Relaxed structures: Pca21 ZrO2(110) on F-43m CdSe(110)

2 cells of ZrO2(110) on 3 of CdSe(110), with [1-10] along [1-1-2]; the film is strained by +4.1% and +2.4% in the plane and −1.9% along its normal. The learned potential PET-MAD placed the film on the substrate, for up to three pairs of terminations. DFT then relaxed up to 6 Å on each side of the interface, with the rest of the substrate held and the rest of the film rigid, and the same atoms of each slab alone.

The interface (33 Cd, 80 O, 33 Se and 40 Zr atoms), relaxed in r2SCAN+rVV10:
186
Lattice="4.3211 6.1109 0 -8.6421 6.1109 0 0 0 53.76" pbc="T T F"
Se -2.155 1.693 6.782
Se -6.476 7.804 6.782
Se -2.155 7.804 6.782
Cd 0.005 0.479 7.513
Cd -4.316 6.59 7.513
Cd 0.005 6.59 7.513
Cd -2.156 3.071 9.006
Cd 2.165 3.071 9.006
Cd -2.156 9.182 9.006
Se -4.318 4.598 9.176
Se 0.003 4.598 9.176
Se -4.318 10.708 9.176
Se -2.156 1.574 11.243
Se -6.477 7.685 11.243
Se -2.156 7.685 11.243
Cd 0.005 0.041 11.332
Cd -4.316 6.152 11.332
Cd 0.005 6.152 11.332
Cd -2.16 3.055 13.438
Cd 2.16 3.055 13.438
Se -4.321 4.583 13.438
Se 0 4.583 13.438
Cd -2.16 9.166 13.438
Se -4.321 10.694 13.438
Cd 0 0 15.598
Se -2.161 1.528 15.598
Cd -4.321 6.111 15.598
Cd 0 6.111 15.598
Se -6.482 7.639 15.598
Se -2.161 7.639 15.598
Cd -2.16 3.055 17.759
Cd 2.16 3.055 17.759
Se -4.321 4.583 17.759
Se 0 4.583 17.759
Cd -2.16 9.166 17.759
Se -4.321 10.694 17.759
Cd 0 0 19.92
Se -2.16 1.528 19.92
Cd -4.321 6.111 19.92
Cd 0 6.111 19.92
Se -6.482 7.639 19.92
Se -2.161 7.639 19.92
Cd -2.16 3.055 22.08
Cd 2.16 3.055 22.08
Se -4.321 4.583 22.08
Se 0 4.583 22.08
Cd -2.16 9.166 22.08
Se -4.321 10.694 22.08
Cd -4.334 6.094 24.225
Cd -0.031 6.187 24.198
Se -6.448 7.632 24.177
Se 2.207 7.592 24.199
Se -2.226 7.656 24.291
Cd -4.25 12.146 24.327
Cd -2.302 3.324 26.087
Se 0.16 4.356 26.129
Cd -6.094 9.308 26.15
Se -4.644 4.435 26.259
Cd -2.342 8.872 26.719
Se -4.151 10.967 26.719
Cd 0.503 5.914 28.13
Se -2.116 6.704 28.229
Cd -0.029 1.114 28.33
Se -2.461 1.987 28.347
Se -6.108 7.823 28.324
Cd -4.518 5.689 28.581
O 0.571 5.695 30.337
O -4.239 4.501 30.41
O -0.015 1.147 30.528
O -3.513 9.433 30.578
O 3.074 4.747 30.822
Zr -3.546 2.684 30.883
Zr -1.36 5.667 30.854
Zr -5.525 8.764 30.917
O -1.014 7.814 30.961
O -1.622 3.615 31.135
Zr -3.603 11.551 31.111
O -6.007 6.599 31.181
O 1.347 3.225 31.827
O -3.027 6.507 31.83
Zr 1.714 5.447 32.193
Zr -2.412 8.573 32.238
Zr -0.394 2.245 32.285
Zr -4.711 5.485 32.387
O 1.741 7.586 32.365
O -4.484 3.38 32.68
O -0.388 5.548 32.682
O -4.617 8.539 32.711
O -2.504 10.689 32.675
O 4.059 6.232 32.761
O -1.321 3.252 34.004
O 2.148 4.602 34.042
O -5.605 6.41 34.069
O -2.052 7.695 34.077
O 0.988 1.945 34.267
Zr -3.354 2.684 34.345
O -3.307 5.058 34.27
Zr -7.669 5.736 34.405
Zr -1.304 5.682 34.489
Zr -5.641 8.726 34.481
O 0.553 6.872 34.89
O -3.833 9.928 34.947
O 3.571 6.597 35.422
O -0.751 9.653 35.422
Zr -0.211 2.596 35.878
Zr -4.532 5.652 35.878
Zr 1.901 5.545 35.997
Zr -2.42 8.6 35.997
O -0.296 4.748 36.102
O -4.617 7.803 36.102
O -2.387 2.726 36.247
O -6.708 5.782 36.247
O 1.965 3.374 36.273
O -2.356 6.429 36.273
O 0.966 6.535 37.645
O -3.355 9.591 37.645
O 0.121 1.692 37.671
O -4.199 4.747 37.671
O 3.238 5.154 37.816
O -1.083 8.21 37.816
Zr -1.108 5.875 37.921
Zr -5.429 8.93 37.921
Zr -3.352 2.74 38.038
Zr -7.673 5.796 38.038
O -1.544 3.951 38.495
O -5.865 7.007 38.495
O 1.497 3.664 39.007
O -2.824 6.72 39.007
Zr 2.036 5.775 39.462
Zr -2.285 8.83 39.462
Zr -0.173 2.612 39.581
Zr -4.494 5.668 39.581
O -2.37 1.815 39.686
O -6.691 4.871 39.686
O -0.14 5.904 39.831
O -4.461 8.96 39.831
O -0.108 0.441 39.857
O -4.429 3.497 39.857
O -1.108 3.603 41.229
O -5.429 6.658 41.229
O 2.369 4.87 41.255
O -1.952 7.926 41.255
O 1.164 2.222 41.4
O -3.157 5.277 41.4
Zr -3.182 2.942 41.505
Zr -7.503 5.998 41.505
Zr -1.105 5.918 41.622
Zr -5.426 8.974 41.622
O 0.704 7.129 42.079
O -3.617 10.185 42.079
O -0.57 0.737 42.584
O -4.891 3.793 42.584
Zr -0.039 2.899 42.98
Zr -4.36 5.954 42.98
Zr 2.088 5.763 43.125
Zr -2.233 8.819 43.125
O -0.098 4.997 43.242
O -4.42 8.053 43.242
O -2.211 2.982 43.431
O -6.532 6.037 43.431
O 2.144 3.625 43.462
O -2.177 6.681 43.462
O 0.4 1.971 44.772
O -3.921 5.026 44.772
O 1.183 6.798 44.779
O -3.138 9.854 44.779
O 3.407 5.373 44.96
O -0.914 8.429 44.96
Zr -3.193 2.983 45.257
Zr -7.514 6.038 45.257
Zr -0.916 6.159 45.28
Zr -5.237 9.214 45.28
O -1.327 4.184 45.662
O -5.648 7.24 45.662
Zr -0.057 2.745 46.506
O 1.766 3.835 46.467
Zr -4.378 5.8 46.506
Zr 2.153 6.13 46.49
O -2.555 6.89 46.467
Zr -2.168 9.185 46.49
O -2.11 2.075 46.727
O -6.431 5.13 46.727
O -0.001 0.765 46.983
O -4.322 3.821 46.983
O 0.223 6.085 46.978
O -4.098 9.14 46.978

The strained slab of Pca21 ZrO2(110) alone (80 O and 40 Zr atoms), relaxed in r2SCAN+rVV10:
120
Lattice="4.3211 6.1109 0 -8.6421 6.1109 0 0 0 30.24" pbc="T T F"
O 0.084 1.293 6.905
O -4.237 4.349 6.905
O 0.682 6.324 6.897
O -3.639 9.38 6.897
O 3.07 4.834 7.145
O -1.251 7.89 7.145
O -1.604 3.633 7.414
Zr -1.207 5.719 7.357
O -5.925 6.688 7.415
Zr 0.667 8.623 7.379
Zr -5.528 8.774 7.357
Zr -3.654 11.678 7.38
O 1.355 3.386 8.206
O -2.966 6.442 8.206
Zr -0.377 2.341 8.593
Zr -4.698 5.397 8.594
Zr 1.851 5.545 8.614
Zr -2.47 8.601 8.614
O 1.8 7.694 8.908
O -2.521 10.749 8.908
O -0.322 5.542 9.095
O 4.036 6.263 9.095
O -4.643 8.598 9.095
O -0.285 9.318 9.096
O -1.283 3.346 10.409
O 2.187 4.618 10.443
O -5.604 6.401 10.409
O -2.134 7.674 10.443
O 0.999 1.952 10.63
O -3.322 5.008 10.63
Zr -3.322 2.692 10.741
Zr -7.644 5.748 10.741
Zr -1.328 5.654 10.886
Zr -5.649 8.71 10.887
O 0.532 6.874 11.282
O -3.789 9.929 11.283
O 3.573 6.595 11.792
O -0.748 9.651 11.792
Zr -0.209 2.594 12.247
Zr -4.53 5.65 12.247
Zr 1.903 5.543 12.367
Zr -2.418 8.598 12.367
O -0.294 4.746 12.471
O -4.615 7.801 12.471
O -2.385 2.724 12.616
O 1.968 3.372 12.643
O -6.706 5.78 12.616
O -2.353 6.427 12.643
O 0.124 1.69 14.04
O -4.197 4.745 14.04
O 0.968 6.533 14.014
O -3.353 9.589 14.014
O 3.24 5.152 14.185
O -1.081 8.208 14.185
Zr -1.105 5.873 14.291
Zr -5.426 8.928 14.291
Zr -3.349 2.738 14.407
Zr -7.67 5.794 14.407
O -1.541 3.949 14.864
O -5.862 7.005 14.864
O 1.499 3.663 15.376
O -2.822 6.718 15.376
Zr 2.039 5.773 15.832
Zr -2.282 8.828 15.832
Zr -0.17 2.61 15.951
Zr -4.491 5.666 15.951
O -2.367 1.813 16.056
O -6.688 4.869 16.056
O -0.106 0.439 16.227
O -4.427 3.495 16.227
O -0.137 5.902 16.201
O -4.458 8.958 16.201
O -1.105 3.6 17.598
O 2.371 4.868 17.624
O -5.426 6.656 17.598
O -1.95 7.924 17.624
O 1.167 2.22 17.77
O -3.155 5.275 17.77
Zr -3.179 2.94 17.875
Zr -7.5 5.996 17.875
Zr -1.102 5.917 17.991
Zr -5.423 8.972 17.991
O 0.706 7.127 18.449
O -3.615 10.183 18.449
O -0.567 0.735 18.954
O -4.888 3.791 18.954
Zr -0.036 2.897 19.35
Zr -4.357 5.952 19.35
Zr 2.09 5.761 19.495
Zr -2.231 8.817 19.495
O -0.096 4.995 19.611
O -4.417 8.051 19.611
O -2.209 2.979 19.8
O 2.147 3.623 19.832
O -6.53 6.035 19.8
O -2.174 6.679 19.832
O 0.403 1.969 21.141
O -3.918 5.024 21.141
O 1.185 6.796 21.148
O -3.136 9.851 21.148
O 3.41 5.371 21.329
O -0.911 8.427 21.329
Zr -3.191 2.981 21.626
Zr -7.512 6.036 21.626
Zr -0.913 6.156 21.649
Zr -5.234 9.212 21.649
O -1.324 4.182 22.032
O -5.645 7.238 22.032
O 1.769 3.833 22.836
O -2.552 6.888 22.836
Zr -0.054 2.743 22.875
Zr -4.375 5.798 22.875
Zr 2.156 6.128 22.86
Zr -2.165 9.183 22.86
O -2.108 2.073 23.097
O -6.429 5.128 23.097
O 0.225 6.083 23.348
O -4.096 9.139 23.348
O 0.002 0.763 23.353
O -4.319 3.819 23.353

The interface (33 Cd, 80 O, 33 Se and 40 Zr atoms), relaxed in r2SCAN+rVV10:
186
Lattice="4.3211 6.1109 0 -8.6421 6.1109 0 0 0 53.76" pbc="T T F"
Se -2.155 1.693 6.506
Se -6.476 7.804 6.506
Se -2.155 7.804 6.506
Cd 0.005 0.479 7.238
Cd -4.316 6.59 7.238
Cd 0.005 6.59 7.238
Cd -2.156 3.071 8.73
Cd 2.165 3.071 8.73
Cd -2.156 9.182 8.73
Se -4.318 4.598 8.9
Se 0.003 4.598 8.9
Se -4.318 10.708 8.9
Se -2.156 1.574 10.968
Se -6.477 7.685 10.968
Se -2.156 7.685 10.968
Cd 0.005 0.041 11.057
Cd -4.316 6.152 11.057
Cd 0.005 6.152 11.057
Cd -2.16 3.055 13.162
Cd 2.16 3.055 13.162
Se -4.321 4.583 13.162
Se 0 4.583 13.162
Cd -2.16 9.166 13.162
Se -4.321 10.694 13.162
Cd 0 0 15.323
Se -2.161 1.528 15.323
Cd -4.321 6.111 15.323
Cd 0 6.111 15.323
Se -6.482 7.639 15.323
Se -2.161 7.639 15.323
Cd -2.16 3.055 17.483
Cd 2.16 3.055 17.483
Se -4.321 4.583 17.483
Se 0 4.583 17.483
Cd -2.16 9.166 17.483
Se -4.321 10.694 17.483
Cd 0 0 19.644
Se -2.16 1.528 19.644
Cd -4.321 6.111 19.644
Cd 0 6.111 19.644
Se -6.482 7.639 19.644
Se -2.161 7.639 19.644
Cd -2.16 3.055 21.805
Cd 2.16 3.055 21.805
Se -4.321 4.583 21.805
Se 0 4.583 21.805
Cd -2.16 9.166 21.805
Se -4.321 10.694 21.805
Se -2.136 7.501 23.831
Cd 0.058 0.083 23.94
Cd -4.418 6.208 23.863
Se 2.092 7.511 23.876
Cd -0.017 5.899 24.109
Se -6.472 7.832 24.098
Cd -2.278 9.247 25.728
Se -4.227 4.334 25.765
Cd -2.118 2.69 26.183
Se -4.139 10.989 26.234
Cd 2.304 3.407 26.266
Se -0.19 4.434 26.346
Cd -4.772 5.975 27.57
Se 2.02 6.763 27.808
Se -2.526 7.989 28.029
Cd -0.555 6.395 28.225
Se -6.163 7.973 28.398
Cd -8.311 6.517 28.584
O -4.909 5.182 29.679
O -0.605 2.066 29.914
Zr -2.149 9.89 30.326
O 0.095 5.841 30.381
O -7.494 5.515 30.547
Zr -4.099 6.919 30.54
Zr 1.892 7.1 30.546
O -3.211 2.764 30.613
Zr 0.271 3.693 30.62
O 2.187 4.219 30.643
O -2.113 7.326 30.738
O -4.023 9.015 30.767
O -1.184 4.224 32.016
O -5.542 7.263 31.962
O -1.213 9.77 32.041
O 3.159 6.649 32.058
O -3.444 5.638 32.232
Zr -1.196 6.389 32.219
Zr -5.502 9.492 32.193
O 0.909 2.543 32.28
Zr -3.349 3.538 32.437
Zr -7.679 6.453 32.385
O 0.601 7.359 32.649
O -3.895 10.587 32.956
O 1.691 4.701 33.393
O -2.548 7.748 33.412
Zr -0.093 3.481 33.9
Zr -4.426 6.578 33.89
Zr 2.2 6.571 33.97
Zr -2.18 9.65 33.98
O -2.15 2.817 34.07
O -6.434 5.894 34.076
O -4.429 4.15 34.244
O -0.912 5.478 34.214
O -5.202 8.521 34.207
O -0.079 1.122 34.255
O 0.893 3.422 35.638
O -3.428 6.478 35.638
O 0.929 7.123 35.611
O -3.392 10.178 35.611
O 2.988 5.441 35.783
O -1.333 8.496 35.783
Zr -3.461 3.187 35.888
Zr -7.782 6.242 35.888
Zr -1.253 6.347 36.005
Zr -5.574 9.403 36.005
O -1.792 4.239 36.462
O -6.113 7.294 36.462
O -0.509 1.468 36.974
O -4.83 4.523 36.974
Zr 2.003 6.367 37.429
Zr -2.318 9.422 37.429
Zr -0.073 3.393 37.548
Zr -4.394 6.448 37.548
O -0.054 5.73 37.653
O -4.375 8.785 37.653
O -3.166 2.264 37.798
O 1.995 4.056 37.824
O -7.487 5.32 37.798
O -2.325 7.111 37.824
O -1.318 3.944 39.196
O 2.966 6.355 39.222
O -5.639 7 39.196
O -1.355 9.41 39.222
O 0.741 2.263 39.367
O -3.58 5.318 39.367
Zr -1.387 6.119 39.472
Zr -5.708 9.175 39.472
Zr -3.501 3.169 39.589
Zr -7.822 6.224 39.589
O 0.282 7.172 40.046
O -4.04 10.227 40.046
O 1.565 4.401 40.558
O -2.756 7.456 40.558
Zr -0.244 3.189 41.014
Zr -4.565 6.244 41.014
Zr 2.001 6.326 41.133
Zr -2.32 9.381 41.133
O -2.301 2.552 41.237
O -6.622 5.607 41.237
O -0.252 0.878 41.409
O -4.573 3.933 41.409
O -1.092 5.197 41.383
O -5.413 8.253 41.383
O 0.76 6.936 42.74
O -3.561 9.991 42.74
O 0.696 3.085 42.822
O -3.625 6.141 42.822
O 2.764 5.208 42.927
O -1.557 8.264 42.927
Zr -3.621 2.963 43.046
Zr -7.942 6.018 43.046
Zr -1.544 6.119 43.105
Zr -5.865 9.174 43.105
O -1.966 3.935 43.687
O -6.287 6.99 43.687
O -0.623 1.102 44.367
O -4.944 4.158 44.367
Zr 1.699 6.141 44.55
Zr -2.622 9.197 44.55
O -0.309 5.539 44.722
O -4.63 8.595 44.722
Zr -0.24 3.122 44.929
Zr -4.561 6.177 44.929
O 0.879 8.118 44.938
O -3.442 11.173 44.938
O 1.754 3.869 45.007
O -2.567 6.924 45.007
Zr -1.546 5.777 46.446
O 2.391 6.282 46.397
Zr -5.867 8.832 46.446
Zr -0.014 9.103 46.415
O -1.93 9.338 46.397
Zr -4.335 12.159 46.415
O 0.809 1.865 46.52
O -3.512 4.921 46.52
O -1.002 3.872 46.593
O -5.323 6.928 46.593
O -0.486 7.235 47.261
O -4.807 10.29 47.261

The strained slab of Pca21 ZrO2(110) alone (80 O and 40 Zr atoms), relaxed in r2SCAN+rVV10:
120
Lattice="4.3211 6.1109 0 -8.6421 6.1109 0 0 0 30.72" pbc="T T F"
O -0.832 2.163 6.615
O -5.153 5.218 6.615
O 2.164 3.783 7.3
O -2.157 6.839 7.3
Zr 0.185 3.654 7.418
O 0.337 5.793 7.353
Zr -4.136 6.71 7.418
Zr 1.889 7.196 7.441
O -3.984 8.849 7.353
Zr -2.432 10.251 7.441
O -3.294 2.813 7.481
O -7.615 5.869 7.481
O -1.23 4.228 8.863
O 3.112 6.69 8.932
O -5.551 7.283 8.863
O -1.209 9.745 8.932
Zr -1.195 6.366 8.953
Zr -5.516 9.421 8.953
O 0.816 2.563 9.147
O -3.505 5.619 9.147
Zr -3.396 3.525 9.315
Zr -7.717 6.58 9.315
O 0.587 7.393 9.509
O -3.734 10.448 9.509
O 1.786 4.656 10.181
O -2.535 7.712 10.181
Zr -0.141 3.523 10.764
Zr 2.147 6.543 10.822
Zr -4.462 6.579 10.764
Zr -2.174 9.599 10.822
O -2.159 2.829 10.946
O -6.48 5.884 10.946
O -0.137 1.087 11.134
O -4.457 4.143 11.134
O -0.848 5.487 11.053
O -5.17 8.542 11.053
O 0.885 3.414 12.489
O -3.436 6.469 12.489
O 0.921 7.114 12.463
O -3.4 10.17 12.463
O 2.98 5.433 12.634
O -1.341 8.488 12.634
Zr -3.469 3.179 12.74
Zr -7.79 6.234 12.74
Zr -1.262 6.339 12.856
Zr -5.582 9.395 12.856
O -1.8 4.231 13.313
O -6.121 7.286 13.313
O -0.517 1.46 13.825
O -4.838 4.515 13.825
Zr 1.995 6.359 14.281
Zr -2.326 9.414 14.281
Zr -0.081 3.385 14.4
Zr -4.402 6.44 14.4
O -0.062 5.722 14.505
O -4.383 8.777 14.505
O -3.174 2.256 14.65
O -7.495 5.312 14.65
O 1.987 4.048 14.676
O -2.334 7.103 14.676
O -1.326 3.936 16.047
O -5.647 6.992 16.047
O 2.958 6.347 16.073
O -1.363 9.402 16.073
O 0.733 2.255 16.219
O -3.588 5.31 16.219
Zr -1.395 6.111 16.324
Zr -5.716 9.167 16.324
Zr -3.509 3.161 16.44
Zr -7.83 6.216 16.44
O 0.274 7.163 16.898
O -4.048 10.219 16.898
O 1.557 4.392 17.409
O -2.764 7.448 17.409
Zr -0.252 3.18 17.865
Zr -4.574 6.236 17.865
Zr 1.993 6.317 17.984
Zr -2.328 9.373 17.984
O -2.309 2.544 18.089
O -6.63 5.599 18.089
O -1.1 5.189 18.234
O -5.421 8.244 18.234
O -0.26 0.87 18.26
O -4.581 3.925 18.26
O 0.752 6.928 19.591
O -3.569 9.983 19.591
O 0.688 3.077 19.673
O -3.633 6.133 19.673
O 2.756 5.2 19.778
O -1.565 8.256 19.778
Zr -3.629 2.954 19.897
Zr -7.95 6.01 19.897
Zr -1.552 6.11 19.956
Zr -5.873 9.166 19.956
O -1.974 3.927 20.538
O -6.295 6.982 20.538
O -0.631 1.094 21.218
O -4.952 4.15 21.218
Zr 1.691 6.133 21.402
Zr -2.631 9.189 21.402
O -0.317 5.531 21.574
O -4.638 8.587 21.574
Zr -0.248 3.114 21.78
Zr -4.569 6.169 21.78
O 0.871 8.109 21.79
O -3.45 11.165 21.79
O 1.746 3.86 21.859
O -2.575 6.916 21.859
O 2.383 6.274 23.248
O -1.939 9.33 23.248
Zr -1.554 5.769 23.297
Zr -5.875 8.824 23.297
Zr -0.023 9.095 23.266
Zr -4.344 12.15 23.266
O 0.801 1.857 23.371
O -1.01 3.864 23.444
O -3.52 4.912 23.371
O -5.331 6.92 23.444
O -0.494 7.226 24.113
O -4.815 10.282 24.113
